Mg2In2O3Te2 (P-3m1)

This crystal was modelled from Mg2Al2S3Te2 (P-3m1; itself a constructed crystal) by replacing Al by In, then replacing S by O.

Method
Structure relaxed by r2SCAN+D3(BJ) in the program VASP. Relaxed separately: rev-vdW-DF2 (VASP) and BEEF-vdW (VASP).

Computing times, on virtual CPUs of a shared Intel Xeon server
Method | k-points | One run
r2SCAN+D3(BJ) (VASP) | 11×11×2 | not given
r2SCAN+D3(BJ) (GPAW) | 11×11×2 | 13 min on 2 CPUs
rev-vdW-DF2 (VASP) | 11×11×2 | not given
BEEF-vdW (VASP) | 11×11×2 | not given
r2SCAN (VASP) | 11×11×2 | not given
HSE06+D3(BJ) (VASP) | 6×6×1 | not given
One run is the wall time to compute the 9-atom cell from scratch, at fixed geometry with those k-points, plus any analysis of its bands, orbitals and charges, which differs between methods.

An atom moved by 1.7 Å as the cell relaxed, so its bonds may not be those that it was built with. The cell's proportions changed by 54% as it relaxed. A machine-learned potential finds that this structure, once disturbed, distorts and gains at least 102 meV per atom. BEEF-vdW is a GGA with nonlocal correlation for dispersion forces, fitted with surface chemistry in mind. The density of states is a broadened average over interpolated bands, and can be 20% or more from the value at the Fermi level itself.

Properties
Property | Method and value
Formation energy (eV/atom) | r2SCAN+D3(BJ) gives −1.454, rev-vdW-DF2 gives −1.397, BEEF-vdW gives −1.305
Volume per atom (Å³) | r2SCAN+D3(BJ) gives 18.17, rev-vdW-DF2 gives 18.53, BEEF-vdW gives 19.55
Density of states at E_F (states/eV per atom) | r2SCAN+D3(BJ) gives 0.25, rev-vdW-DF2 gives 0.36, BEEF-vdW gives 0.35

It has no band gap in r2SCAN+D3(BJ). With 15×15×3 k-points in place of 11×11×2, r2SCAN+D3(BJ) gives a density of states at E_F of 0.30 states/eV per atom.

Structure
The crystal is trigonal (P-3m1). Its primitive cell in fractional coordinates:
a, b, c = 3.1, 3.1, 19.65 Å; α, β, γ = 90°, 90°, 120°
Mg 0.3333 0.6667 0.061
Mg 0.6667 0.3333 0.939
In 0.3333 0.6667 0.7837
In 0.6667 0.3333 0.2163
O 0 0 0
O 0.3333 0.6667 0.8859
O 0.6667 0.3333 0.1141
Te 0.3333 0.6667 0.4009
Te 0.6667 0.3333 0.5991